Relaxed structures: InAt3

In InAt3, a fraction x of the In atoms was replaced by Ga. Every composition used one cell of 8 atoms with 2 of these sites, and the atoms and the lattice relaxed.

InAt3 (C2/m), relaxed in BEEF-vdW (VASP):
{"group": "C2/m", "cell": {"a": 7.757, "b": 13.439, "c": 8.035, "beta": 108.03}, "sites": [["At", "4i", 0.2241, 0, 0.2376], ["At", "8j", 0.2492, 0.1751, 0.7647], ["In", "4g", 0, 0.1668, 0]]}

InAt3 (C2/m), relaxed in LDA (CP2K):
{"group": "C2/m", "cell": {"a": 7.37, "b": 12.783, "c": 7.29, "beta": 108.5}, "sites": [["At", "4i", 0.2384, 0, 0.2564], ["At", "8j", 0.2497, 0.1699, 0.7461], ["In", "4g", 0, 0.1673, 0]]}

InGaAt6 (C2), relaxed in rVV10 (our DFT code):
{"group": "C2", "cell": {"a": 7.404, "b": 12.873, "c": 7.321, "beta": 108.41}, "sites": [["At", "4c", 0.2404, 0.0053, 0.2594], ["At", "4c", 0.2413, 0.3275, 0.2569], ["At", "4c", 0.2432, 0.1656, 0.7504], ["Ga", "2a", 0, 0.1686, 0], ["In", "2a", 0, 0.8345, 0]]}

InGaAt6 (C2), relaxed in BEEF-vdW (VASP):
{"group": "C2", "cell": {"a": 7.607, "b": 13.206, "c": 7.938, "beta": 107.54}, "sites": [["At", "4c", 0.2199, 0.0059, 0.2343], ["At", "4c", 0.2403, 0.3206, 0.233], ["At", "4c", 0.2418, 0.1728, 0.77], ["Ga", "2a", 0, 0.1676, 0], ["In", "2a", 0, 0.8339, 0]]}

InGaAt6 (C2), relaxed in HSE06+D3(BJ) (our DFT code):
{"group": "C2", "cell": {"a": 7.19, "b": 12.512, "c": 7.167, "beta": 108.69}, "sites": [["At", "4c", 0.2397, 0.006, 0.2544], ["At", "4c", 0.2413, 0.3268, 0.2524], ["At", "4c", 0.2416, 0.1659, 0.7533], ["Ga", "2a", 0, 0.1681, 0], ["In", "2a", 0, 0.8344, 0]]}

InGaAt6 (C2), relaxed in LDA (CP2K):
{"group": "C2", "cell": {"a": 7.248, "b": 12.59, "c": 7.214, "beta": 108.25}, "sites": [["At", "4c", 0.234, 0.0059, 0.2532], ["At", "4c", 0.2413, 0.3254, 0.252], ["At", "4c", 0.2415, 0.1679, 0.7526], ["Ga", "2a", 0, 0.1682, 0], ["In", "2a", 0, 0.8336, 0]]}

GaAt3 (C2/m), relaxed in rVV10 (our DFT code):
{"group": "C2/m", "cell": {"a": 7.272, "b": 12.647, "c": 7.273, "beta": 108.12}, "sites": [["At", "4i", 0.2344, 0, 0.2544], ["At", "8j", 0.2489, 0.3292, 0.2497], ["Ga", "4g", 0, 0.1672, 0]]}

GaAt3 (C2/m), relaxed in BEEF-vdW (VASP):
{"group": "C2/m", "cell": {"a": 7.452, "b": 12.876, "c": 7.909, "beta": 107.71}, "sites": [["At", "4i", 0.2179, 0, 0.2298], ["At", "8j", 0.2497, 0.1767, 0.7721], ["Ga", "4g", 0, 0.1678, 0]]}

GaAt3 (C2/m), relaxed in HSE06+D3(BJ) (our DFT code):
{"group": "C2/m", "cell": {"a": 7.059, "b": 12.269, "c": 7.098, "beta": 108.28}, "sites": [["At", "4i", 0.2338, 0, 0.2493], ["At", "8j", 0.2496, 0.3285, 0.2458], ["Ga", "4g", 0, 0.167, 0]]}

GaAt3 (C2/m), relaxed in LDA (CP2K):
{"group": "C2/m", "cell": {"a": 7.104, "b": 12.333, "c": 7.163, "beta": 107.68}, "sites": [["At", "4i", 0.2286, 0, 0.2484], ["At", "8j", 0.2485, 0.3274, 0.2456], ["Ga", "4g", 0, 0.1673, 0]]}
